Relaxed crystal structures

Cs2KTbCl6 (Fm-3m), relaxed in r2SCAN0:
{"group": "Fm-3m", "cell": {"a": 11.2}, "sites": [["Cs", "8c", 0.25, 0.25, 0.25], ["K", "4a", 0, 0, 0], ["Tb", "4b", 0.5, 0.5, 0.5], ["Cl", "24e", 0.2651, 0, 0]]}

CsRbMg2F6 (Fm-3m), relaxed in r2SCAN0:
{"group": "Fm-3m", "cell": {"a": 8.215}, "sites": [["Cs", "4a", 0, 0, 0], ["Rb", "4b", 0.5, 0.5, 0.5], ["Mg", "8c", 0.25, 0.25, 0.25], ["F", "24d", 0, 0.25, 0.25]]}

Cs2CaMgF6 (R-3m), relaxed in r2SCAN0:
{"group": "R-3m", "cell": {"a": 6.263, "c": 45.433}, "sites": [["Mg", "3a", 0, 0, 0], ["Mg", "6c", 0, 0, 0.0592], ["Ca", "6c", 0, 0, 0.775], ["Ca", "3b", 0, 0, 0.5], ["Cs", "6c", 0, 0, 0.6893], ["Cs", "6c", 0, 0, 0.4107], ["Cs", "6c", 0, 0, 0.1393], ["F", "18h", 0.1371, 0.8629, 0.0284], ["F", "18h", 0.8441, 0.1559, 0.0812], ["F", "18h", 0.5007, 0.4993, 0.1375]]}

Cs2CaMgF6 (P63/mmc), relaxed in r2SCAN0:
{"group": "P6_3/mmc", "cell": {"a": 6.228, "c": 20.077}, "sites": [["Cs", "2a", 0, 0, 0], ["Cs", "4f", "1/3", "2/3", 0.1385], ["Cs", "2d", "1/3", "2/3", 0.75], ["Ca", "4f", "1/3", "2/3", 0.9348], ["Mg", "4e", 0, 0, 0.1814], ["F", "6g", 0.5, 0, 0], ["F", "12k", 0.8441, 0.6882, 0.1289], ["F", "6h", 0.137, 0.274, 0.25]]}
